Relaxed structures from a DFT study of cyclo[CCCHCHCHCH] adsorbed on Ir(211)

They can include metastable forms and reference structures, such as a clean host or a free molecule. Learned potentials proposed many of the starting structures, and made any amorphous part.

A slab (C6H4Ir72), relaxed in rev-vdW-DF2 with the first 36 atoms held:
82
Lattice="10.5678 0 0 -2.1136 10.3543 0 0 0 27.5" pbc="T T F"
Ir 9.511 0.863 6
Ir 7.397 2.589 6
Ir 5.284 4.314 6
Ir 3.17 6.04 6
Ir 1.057 7.766 6
Ir -1.057 9.492 6
Ir 3.523 0 6.788
Ir 1.409 1.726 6.788
Ir -0.705 3.451 6.788
Ir 7.75 5.177 6.788
Ir 5.636 6.903 6.788
Ir 3.523 8.629 6.788
Ir 5.988 0.863 7.575
Ir 3.875 2.589 7.575
Ir 1.761 4.314 7.575
Ir -0.352 6.04 7.575
Ir 8.102 7.766 7.575
Ir 5.988 9.492 7.575
Ir 0 0 8.363
Ir 8.454 1.726 8.363
Ir 6.341 3.451 8.363
Ir 4.227 5.177 8.363
Ir 2.114 6.903 8.363
Ir 0 8.629 8.363
Ir 2.466 0.863 9.151
Ir 0.352 2.589 9.151
Ir 8.806 4.314 9.151
Ir 6.693 6.04 9.151
Ir 4.579 7.766 9.151
Ir 2.466 9.492 9.151
Ir 7.045 0 9.938
Ir 4.932 1.726 9.938
Ir 2.818 3.451 9.938
Ir 0.705 5.177 9.938
Ir -1.409 6.903 9.938
Ir 7.045 8.629 9.938
Ir 9.494 0.847 10.714
Ir 7.38 2.574 10.711
Ir 5.264 4.29 10.719
Ir 3.16 6.02 10.711
Ir 1.044 7.745 10.714
Ir -1.079 9.465 10.717
Ir 1.375 1.683 11.464
Ir 9.845 3.433 11.452
Ir 7.726 5.154 11.463
Ir 5.618 6.875 11.462
Ir 3.508 8.607 11.452
Ir 1.374 10.312 11.464
Ir 5.995 0.872 12.252
Ir 3.878 2.593 12.255
Ir 1.769 4.323 12.252
Ir -0.35 6.051 12.256
Ir 8.096 7.758 12.264
Ir 5.998 9.495 12.256
Ir 8.46 1.724 13.12
Ir 6.348 3.454 13.136
Ir 4.228 5.185 13.136
Ir 2.11 6.908 13.12
Ir 0.022 0.049 13.224
Ir 0.044 8.66 13.227
Ir 2.513 0.921 13.793
Ir 0.339 2.616 13.785
Ir 8.788 4.287 13.774
Ir 6.676 6.019 13.79
Ir 4.556 7.742 13.774
Ir 2.495 9.484 13.785
Ir 4.912 1.669 14.503
Ir 2.767 3.421 14.503
Ir 0.657 5.093 14.495
Ir 4.858 10.292 14.495
Ir 9.113 6.759 14.572
Ir 6.913 8.556 14.571
C -0.743 8.739 15.099
C -1.86 9.651 15.097
C 7.858 9.765 16.246
C -0.467 7.932 16.252
H 9.331 0.287 16.376
H 0.519 7.482 16.388
C -1.351 8.057 17.384
C 8.153 8.927 17.382
H -1.143 7.453 18.268
H 7.516 9.011 18.264

A slab (C6H4Ir72), relaxed in rev-vdW-DF2 with the first 36 atoms held:
82
Lattice="10.5678 0 0 -2.1136 10.3543 0 0 0 27.5" pbc="T T F"
Ir 9.511 0.863 6
Ir 7.397 2.589 6
Ir 5.284 4.314 6
Ir 3.17 6.04 6
Ir 1.057 7.766 6
Ir -1.057 9.492 6
Ir 3.523 0 6.788
Ir 1.409 1.726 6.788
Ir -0.705 3.451 6.788
Ir 7.75 5.177 6.788
Ir 5.636 6.903 6.788
Ir 3.523 8.629 6.788
Ir 5.988 0.863 7.575
Ir 3.875 2.589 7.575
Ir 1.761 4.314 7.575
Ir -0.352 6.04 7.575
Ir 8.102 7.766 7.575
Ir 5.988 9.492 7.575
Ir 0 0 8.363
Ir 8.454 1.726 8.363
Ir 6.341 3.451 8.363
Ir 4.227 5.177 8.363
Ir 2.114 6.903 8.363
Ir 0 8.629 8.363
Ir 2.466 0.863 9.151
Ir 0.352 2.589 9.151
Ir 8.806 4.314 9.151
Ir 6.693 6.04 9.151
Ir 4.579 7.766 9.151
Ir 2.466 9.492 9.151
Ir 7.045 0 9.938
Ir 4.932 1.726 9.938
Ir 2.818 3.451 9.938
Ir 0.705 5.177 9.938
Ir -1.409 6.903 9.938
Ir 7.045 8.629 9.938
Ir 9.494 0.847 10.715
Ir 7.379 2.566 10.72
Ir 5.272 4.295 10.715
Ir 3.158 6.021 10.718
Ir 1.04 7.745 10.712
Ir -1.073 9.475 10.718
Ir 1.388 1.706 11.454
Ir 9.84 3.427 11.461
Ir 7.73 5.149 11.461
Ir 5.621 6.878 11.454
Ir 3.489 8.587 11.466
Ir 1.376 10.313 11.466
Ir 3.879 2.595 12.25
Ir -0.35 6.043 12.241
Ir 5.994 9.497 12.25
Ir 5.993 0.869 12.255
Ir 1.763 4.321 12.255
Ir 8.108 7.768 12.255
Ir 8.463 1.727 13.137
Ir 6.34 3.46 13.137
Ir 4.218 5.179 13.132
Ir -2.11 10.346 13.132
Ir 2.134 6.927 13.252
Ir 0.02 8.653 13.252
Ir 2.452 0.882 13.784
Ir 0.339 2.556 13.782
Ir 8.789 4.293 13.789
Ir 6.664 6.021 13.782
Ir 4.601 7.756 13.784
Ir 2.506 9.54 13.784
Ir 4.881 1.689 14.502
Ir 2.769 3.378 14.497
Ir 0.644 5.089 14.493
Ir 9.085 6.826 14.493
Ir 6.983 8.566 14.497
Ir 4.906 10.297 14.502
C 1.344 6.958 15.23
C 0.207 7.886 15.229
H 3.027 6.198 16.396
C 2.158 6.859 16.406
C -0.052 8.664 16.406
H -0.873 9.384 16.396
C 1.828 7.59 17.53
C 0.73 8.487 17.53
H 2.436 7.491 18.432
H 0.512 9.063 18.431

A slab (C6H4Ir72), relaxed in rev-vdW-DF2 with the first 36 atoms held:
82
Lattice="10.5678 0 0 -2.1136 10.3543 0 0 0 27.5" pbc="T T F"
Ir 9.511 0.863 6
Ir 7.397 2.589 6
Ir 5.284 4.314 6
Ir 3.17 6.04 6
Ir 1.057 7.766 6
Ir -1.057 9.492 6
Ir 3.523 0 6.788
Ir 1.409 1.726 6.788
Ir -0.705 3.451 6.788
Ir 7.75 5.177 6.788
Ir 5.636 6.903 6.788
Ir 3.523 8.629 6.788
Ir 5.988 0.863 7.575
Ir 3.875 2.589 7.575
Ir 1.761 4.314 7.575
Ir -0.352 6.04 7.575
Ir 8.102 7.766 7.575
Ir 5.988 9.492 7.575
Ir 0 0 8.363
Ir 8.454 1.726 8.363
Ir 6.341 3.451 8.363
Ir 4.227 5.177 8.363
Ir 2.114 6.903 8.363
Ir 0 8.629 8.363
Ir 2.466 0.863 9.151
Ir 0.352 2.589 9.151
Ir 8.806 4.314 9.151
Ir 6.693 6.04 9.151
Ir 4.579 7.766 9.151
Ir 2.466 9.492 9.151
Ir 7.045 0 9.938
Ir 4.932 1.726 9.938
Ir 2.818 3.451 9.938
Ir 0.705 5.177 9.938
Ir -1.409 6.903 9.938
Ir 7.045 8.629 9.938
Ir 9.5 0.853 10.71
Ir 7.402 2.6 10.692
Ir 5.273 4.3 10.701
Ir 3.161 6.029 10.714
Ir 1.031 7.752 10.721
Ir -1.073 9.466 10.747
Ir 1.386 1.706 11.448
Ir 9.843 3.426 11.455
Ir 7.723 5.159 11.469
Ir 5.611 6.895 11.495
Ir 3.51 8.611 11.464
Ir 1.39 10.332 11.457
Ir 6.031 0.891 12.223
Ir 3.885 2.594 12.238
Ir 1.763 4.313 12.241
Ir -0.351 6.033 12.265
Ir 8.119 7.766 12.29
Ir 5.979 9.48 12.251
Ir 6.344 3.446 13.134
Ir 4.247 5.142 13.094
Ir 2.095 6.859 13.086
Ir 10.554 0.002 13.16
Ir 8.448 1.714 13.15
Ir -0.018 8.645 13.292
Ir 2.427 0.902 13.765
Ir 0.324 2.573 13.777
Ir 8.763 4.287 13.774
Ir 6.657 6.023 13.806
Ir 2.486 9.616 13.79
Ir 4.461 7.694 14.009
Ir 4.885 1.72 14.49
Ir 2.784 3.364 14.486
Ir 6.928 8.545 14.504
Ir 4.901 10.306 14.502
Ir 0.675 5.052 14.572
Ir 9.085 6.77 14.572
C 2.623 7.191 15.117
C 1.755 8.338 15.08
C 0.408 8.418 15.586
C 2.124 6.068 15.94
H 0.031 9.393 15.905
C -0.156 7.232 16.238
H 2.841 5.38 16.397
C 0.768 6.103 16.459
H -0.871 7.423 17.05
H 0.521 5.422 17.279

A slab (C6H4Ir72), relaxed in rev-vdW-DF2 with the first 36 atoms held:
82
Lattice="10.5678 0 0 -2.1136 10.3543 0 0 0 27.5" pbc="T T F"
Ir 9.511 0.863 6
Ir 7.397 2.589 6
Ir 5.284 4.314 6
Ir 3.17 6.04 6
Ir 1.057 7.766 6
Ir -1.057 9.492 6
Ir 3.523 0 6.788
Ir 1.409 1.726 6.788
Ir -0.705 3.451 6.788
Ir 7.75 5.177 6.788
Ir 5.636 6.903 6.788
Ir 3.523 8.629 6.788
Ir 5.988 0.863 7.575
Ir 3.875 2.589 7.575
Ir 1.761 4.314 7.575
Ir -0.352 6.04 7.575
Ir 8.102 7.766 7.575
Ir 5.988 9.492 7.575
Ir 0 0 8.363
Ir 8.454 1.726 8.363
Ir 6.341 3.451 8.363
Ir 4.227 5.177 8.363
Ir 2.114 6.903 8.363
Ir 0 8.629 8.363
Ir 2.466 0.863 9.151
Ir 0.352 2.589 9.151
Ir 8.806 4.314 9.151
Ir 6.693 6.04 9.151
Ir 4.579 7.766 9.151
Ir 2.466 9.492 9.151
Ir 7.045 0 9.938
Ir 4.932 1.726 9.938
Ir 2.818 3.451 9.938
Ir 0.705 5.177 9.938
Ir -1.409 6.903 9.938
Ir 7.045 8.629 9.938
Ir 9.492 0.847 10.716
Ir 7.382 2.57 10.719
Ir 5.27 4.297 10.723
Ir 3.155 6.021 10.719
Ir 1.045 7.744 10.716
Ir -1.073 9.471 10.718
Ir 1.385 1.699 11.457
Ir 9.842 3.428 11.457
Ir 7.733 5.149 11.456
Ir 5.612 6.881 11.456
Ir 3.504 8.603 11.457
Ir 1.388 10.326 11.457
Ir 5.991 0.87 12.256
Ir 3.882 2.597 12.255
Ir 1.767 4.319 12.256
Ir -0.351 6.054 12.268
Ir 8.108 7.773 12.252
Ir 6.002 9.495 12.268
Ir -0.002 0.003 13.124
Ir 8.452 1.725 13.145
Ir 6.344 3.454 13.148
Ir 4.229 5.181 13.148
Ir 2.113 6.901 13.145
Ir 0.004 8.628 13.124
Ir 2.459 0.854 13.773
Ir 0.343 2.57 13.778
Ir 8.802 4.301 13.785
Ir 6.678 6.022 13.773
Ir 4.568 7.758 13.785
Ir 2.449 9.479 13.777
Ir 4.871 1.651 14.503
Ir 2.757 3.377 14.503
Ir 0.662 5.092 14.5
Ir 9.109 6.838 14.546
Ir 6.992 8.567 14.546
Ir 4.856 10.296 14.5
C -1.335 8.036 16.163
C 8.141 8.928 16.163
H 9.29 0.252 17.156
H 0.504 7.426 17.155
C -0.358 8.097 17.166
C 8.006 9.897 17.167
C -0.504 9.057 18.169
C -1.592 9.945 18.169
H 0.443 0.343 18.957
H 0.249 9.13 18.956

A slab (C6H4Ir72), relaxed in rev-vdW-DF2 with the first 36 atoms held:
82
Lattice="10.5678 0 0 -2.1136 10.3543 0 0 0 27.5" pbc="T T F"
Ir 9.511 0.863 6
Ir 7.397 2.589 6
Ir 5.284 4.314 6
Ir 3.17 6.04 6
Ir 1.057 7.766 6
Ir -1.057 9.492 6
Ir 3.523 0 6.788
Ir 1.409 1.726 6.788
Ir -0.705 3.451 6.788
Ir 7.75 5.177 6.788
Ir 5.636 6.903 6.788
Ir 3.523 8.629 6.788
Ir 5.988 0.863 7.575
Ir 3.875 2.589 7.575
Ir 1.761 4.314 7.575
Ir -0.352 6.04 7.575
Ir 8.102 7.766 7.575
Ir 5.988 9.492 7.575
Ir 0 0 8.363
Ir 8.454 1.726 8.363
Ir 6.341 3.451 8.363
Ir 4.227 5.177 8.363
Ir 2.114 6.903 8.363
Ir 0 8.629 8.363
Ir 2.466 0.863 9.151
Ir 0.352 2.589 9.151
Ir 8.806 4.314 9.151
Ir 6.693 6.04 9.151
Ir 4.579 7.766 9.151
Ir 2.466 9.492 9.151
Ir 7.045 0 9.938
Ir 4.932 1.726 9.938
Ir 2.818 3.451 9.938
Ir 0.705 5.177 9.938
Ir -1.409 6.903 9.938
Ir 7.045 8.629 9.938
Ir 9.499 0.841 10.717
Ir 7.381 2.568 10.719
Ir 5.265 4.298 10.717
Ir 3.155 6.021 10.719
Ir 1.043 7.748 10.723
Ir -1.072 9.473 10.719
Ir 1.391 1.7 11.458
Ir 9.842 3.423 11.457
Ir 7.726 5.15 11.457
Ir 5.615 6.88 11.458
Ir 3.506 8.601 11.457
Ir 1.385 10.333 11.457
Ir 5.994 0.87 12.253
Ir 3.888 2.593 12.267
Ir 1.764 4.321 12.256
Ir -0.346 6.048 12.255
Ir 8.108 7.77 12.256
Ir 5.99 9.505 12.267
Ir 8.457 1.723 13.127
Ir 6.338 3.453 13.127
Ir 4.225 5.178 13.145
Ir 2.117 6.905 13.148
Ir 0.001 8.632 13.148
Ir -2.113 10.353 13.145
Ir 2.456 0.856 13.785
Ir 0.335 2.576 13.778
Ir 8.799 4.305 13.774
Ir 6.684 6.02 13.778
Ir 4.574 7.755 13.785
Ir 2.45 9.472 13.773
Ir 4.877 1.662 14.55
Ir 2.743 3.393 14.5
Ir 0.644 5.103 14.503
Ir 9.098 6.829 14.503
Ir 7.003 8.543 14.5
Ir 4.88 10.288 14.55
C 7.068 1.071 16.21
C 5.976 1.962 16.21
H 8.872 0.418 17.239
C 8.012 1.091 17.246
C 5.807 2.891 17.246
H 4.976 3.6 17.238
C 7.833 2.011 18.28
C 6.744 2.9 18.28
H 8.558 2.051 19.095
H 6.638 3.618 19.095
